Relaxed structures: Fm-3m Ar(100) on Pnma Sr2Ge(001)

6 cells of Ar(100) on 2 of Sr2Ge(001), with [001] along [010]; the film is strained by +4.5% and −0.7% in the plane and −2.3% along its normal. The learned potential PET-MAD placed the film on the substrate, for up to three pairs of terminations. DFT then relaxed up to 6 Å on each side of the interface, with the rest of the substrate held and the rest of the film rigid, and the same atoms of each slab alone.

The interface (Ar42Ge20Sr40), relaxed in r2SCAN+rVV10:
102
Lattice="5.1402 0 0 0 16.2206 0 0 0 56" pbc="T T F"
Sr 3.856 3.68 7.374
Sr 3.856 11.79 7.374
Sr 1.278 7.034 8.016
Sr 1.278 15.145 8.016
Ge 1.282 2.035 8.171
Ge 1.282 10.145 8.171
Sr 3.851 1.112 9.773
Ge 3.847 6.03 9.811
Sr 3.851 9.222 9.773
Ge 3.847 14.14 9.811
Sr 1.282 3.962 10.622
Sr 1.282 12.072 10.622
Sr 1.285 7.96 12.062
Sr 1.285 16.07 12.062
Ge 3.855 2.056 12.764
Ge 3.855 10.167 12.764
Sr 3.855 5.287 12.985
Sr 3.855 13.398 12.985
Sr 1.285 2.823 14.491
Sr 1.285 10.933 14.491
Ge 1.285 6.054 14.712
Ge 1.285 14.164 14.712
Sr 3.855 0.151 15.415
Sr 3.855 8.261 15.415
Sr 3.855 4.206 16.846
Sr 3.855 12.316 16.846
Ge 1.285 1.999 17.549
Ge 1.285 10.109 17.549
Sr 1.285 6.878 17.77
Sr 1.285 14.988 17.77
Sr 3.855 1.232 19.275
Sr 3.855 9.343 19.275
Ge 3.855 6.111 19.497
Ge 3.855 14.222 19.497
Sr 1.285 3.904 20.199
Sr 1.285 12.015 20.199
Sr 1.285 7.96 21.631
Sr 1.285 16.07 21.631
Ge 3.855 2.056 22.333
Ge 3.855 10.167 22.333
Sr 3.855 5.287 22.555
Sr 3.855 13.398 22.555
Sr 1.285 2.823 24.06
Sr 1.285 10.933 24.06
Ge 1.285 6.054 24.282
Ge 1.285 14.164 24.282
Sr 3.855 0.098 24.973
Sr 3.855 8.21 24.974
Sr 3.854 4.128 26.433
Sr 3.854 12.235 26.442
Ge 1.283 2.066 27.246
Sr 1.284 6.972 27.291
Ge 1.282 10.176 27.253
Sr 1.283 15.079 27.293
Ge 3.853 6.031 28.892
Ge 3.853 14.149 28.895
Sr 3.853 1.074 28.991
Sr 3.853 9.171 29.002
Sr 1.283 4.39 29.664
Sr 1.282 12.489 29.671
Ar 1.286 0.016 32.717
Ar 3.843 2.77 32.908
Ar 1.266 5.554 32.902
Ar 3.845 8.41 32.93
Ar 1.279 11.009 33.073
Ar 3.849 13.579 33.184
Ar 3.847 0.17 35.491
Ar 1.272 2.83 35.5
Ar 3.838 5.525 35.497
Ar 1.273 8.216 35.551
Ar 3.844 10.926 35.646
Ar 1.275 13.7 35.641
Ar 1.272 0.142 38.133
Ar 3.842 2.846 38.133
Ar 1.272 5.549 38.133
Ar 3.842 8.253 38.133
Ar 1.272 10.956 38.133
Ar 3.842 13.66 38.133
Ar 3.842 0.142 40.662
Ar 1.272 2.846 40.662
Ar 3.842 5.549 40.662
Ar 1.272 8.253 40.662
Ar 3.842 10.956 40.662
Ar 1.272 13.66 40.662
Ar 1.272 0.142 43.191
Ar 3.842 2.846 43.191
Ar 1.272 5.549 43.191
Ar 3.842 8.253 43.191
Ar 1.272 10.956 43.191
Ar 3.842 13.66 43.191
Ar 3.836 0.131 45.853
Ar 1.265 2.834 45.853
Ar 3.836 5.538 45.853
Ar 1.265 8.241 45.853
Ar 3.836 10.945 45.853
Ar 1.265 13.648 45.853
Ar 1.262 0.117 48.544
Ar 3.832 2.821 48.544
Ar 1.262 5.524 48.544
Ar 3.832 8.227 48.544
Ar 1.262 10.931 48.544
Ar 3.832 13.634 48.544

The strained slab of Fm-3m Ar(100) alone (Ar42), relaxed in r2SCAN+rVV10:
42
Lattice="5.1402 0 0 0 16.2206 0 0 0 28.8" pbc="T T F"
Ar 1.266 0.12 6.517
Ar 3.827 2.821 6.531
Ar 1.262 5.529 6.53
Ar 3.832 8.236 6.534
Ar 1.268 10.934 6.528
Ar 3.83 13.638 6.532
Ar 3.826 0.14 9.219
Ar 1.26 2.848 9.219
Ar 3.839 5.556 9.222
Ar 1.273 8.255 9.223
Ar 3.838 10.954 9.229
Ar 1.271 13.663 9.223
Ar 1.276 0.173 11.871
Ar 3.846 2.877 11.871
Ar 1.276 5.58 11.871
Ar 3.846 8.284 11.871
Ar 1.276 10.987 11.871
Ar 3.846 13.69 11.871
Ar 3.846 0.173 14.401
Ar 1.276 2.877 14.401
Ar 3.846 5.58 14.401
Ar 1.276 8.284 14.401
Ar 3.846 10.987 14.401
Ar 1.276 13.69 14.401
Ar 1.276 0.173 16.93
Ar 3.846 2.877 16.93
Ar 1.276 5.58 16.93
Ar 3.846 8.284 16.93
Ar 1.276 10.987 16.93
Ar 3.846 13.69 16.93
Ar 3.84 0.161 19.591
Ar 1.27 2.865 19.591
Ar 3.84 5.568 19.591
Ar 1.27 8.272 19.591
Ar 3.84 10.975 19.591
Ar 1.27 13.679 19.591
Ar 1.266 0.148 22.283
Ar 3.836 2.851 22.283
Ar 1.266 5.555 22.283
Ar 3.836 8.258 22.283
Ar 1.266 10.962 22.283
Ar 3.836 13.665 22.283
